Relaxed surfaces of VTiO4 (C2/m)

Miller indices refer to the conventional cell with roughly a = 9.1 Å, b = 5.9 Å, c = 4.6 Å, beta = 90.8°. A slab's termination, or an adsorbate's site, needn't be the most stable one. Unless it was free, the lattice is the bulk crystal's, which may come from another functional.

A (201) slab (64 O, 16 Ti and 16 V atoms, net moment 16 μB), relaxed in r2SCAN:
96
Lattice="7.1284 0 0 2.1758 10.8023 0 0 0 26.7477" pbc="T T F"
O 3.576 9.663 7.101
O 7.344 1.438 7.241
O 6.05 4.261 7.189
O 4.822 6.951 7.173
V 0.835 0.074 8.092
V 5.517 5.435 8.209
V 4.272 8.155 8.19
O 2.592 1.015 8.335
O 4.851 2.061 8.288
O 1.366 3.715 8.306
O 3.615 4.755 8.326
O 7.265 6.43 8.324
O 2.382 7.466 8.315
O 6.039 9.153 8.293
O 8.309 10.167 8.34
V 6.736 2.754 8.459
Ti 4.357 0.201 8.667
Ti 3.101 2.9 8.67
Ti 1.885 5.603 8.672
Ti 7.761 8.287 8.672
O 3.557 9.734 9.596
O 7.205 1.724 9.718
O 6.066 4.262 9.685
O 4.81 7.029 9.664
O 4.349 0.264 10.441
O 1.877 5.613 10.449
O 7.758 8.331 10.448
O 3.103 2.93 10.456
Ti 3.595 9.741 11.413
Ti 4.919 7.077 11.499
Ti 6.207 4.356 11.574
O 6.615 6.192 11.637
O 3.023 7.819 11.629
O 5.362 8.914 11.615
O 1.939 0.772 11.651
O 5.484 2.415 11.705
O 0.718 3.472 11.688
O 4.256 5.115 11.665
O 8.921 10.523 11.654
Ti 7.417 1.604 11.798
V 3.898 1.676 11.819
V 2.667 4.369 11.817
V 8.505 7.047 11.827
V 7.199 9.735 11.822
O 4.334 0.246 12.961
O 3.092 2.943 12.968
O 1.86 5.639 12.966
O 7.769 8.336 12.958
O 6.034 4.323 13.615
O 4.825 7.037 13.603
O 3.606 9.645 13.61
O 7.273 1.619 13.652
V 4.185 8.431 14.693
V 6.804 3.079 14.841
V 5.547 5.756 14.781
V 0.808 0.264 14.902
O 2.549 1.065 14.945
O 4.89 2.139 14.943
O 1.27 3.764 14.926
O 3.649 4.845 14.925
O 7.177 6.454 14.924
O 2.407 7.541 14.902
O 5.991 9.177 14.914
O 8.327 10.244 14.939
Ti 4.333 0.267 15.097
Ti 3.233 2.956 15.085
Ti 2 5.732 15.08
Ti 7.754 8.43 15.083
O 6.02 4.326 16.133
O 4.781 7.049 16.122
O 7.265 1.639 16.165
O 3.592 9.686 16.164
O 4.346 0.241 16.936
O 3.101 2.957 16.927
O 1.871 5.653 16.916
O 7.763 8.334 16.92
Ti 6.02 4.336 17.937
Ti 4.788 7.035 17.911
Ti 7.26 1.635 17.958
Ti 3.557 9.727 17.962
O 1.879 0.786 18.29
O 5.527 2.466 18.294
O 7.764 3.492 18.281
O 4.293 5.164 18.273
O 6.533 6.185 18.262
O 3.058 7.858 18.287
O 5.298 8.884 18.291
O 8.946 10.556 18.288
V 3.642 1.756 18.38
V 2.405 4.451 18.364
V 8.3 7.15 18.367
V 7.059 9.854 18.387
O 4.33 0.262 19.411
O 3.086 2.965 19.404
O 1.85 5.661 19.392
O 7.743 8.358 19.398
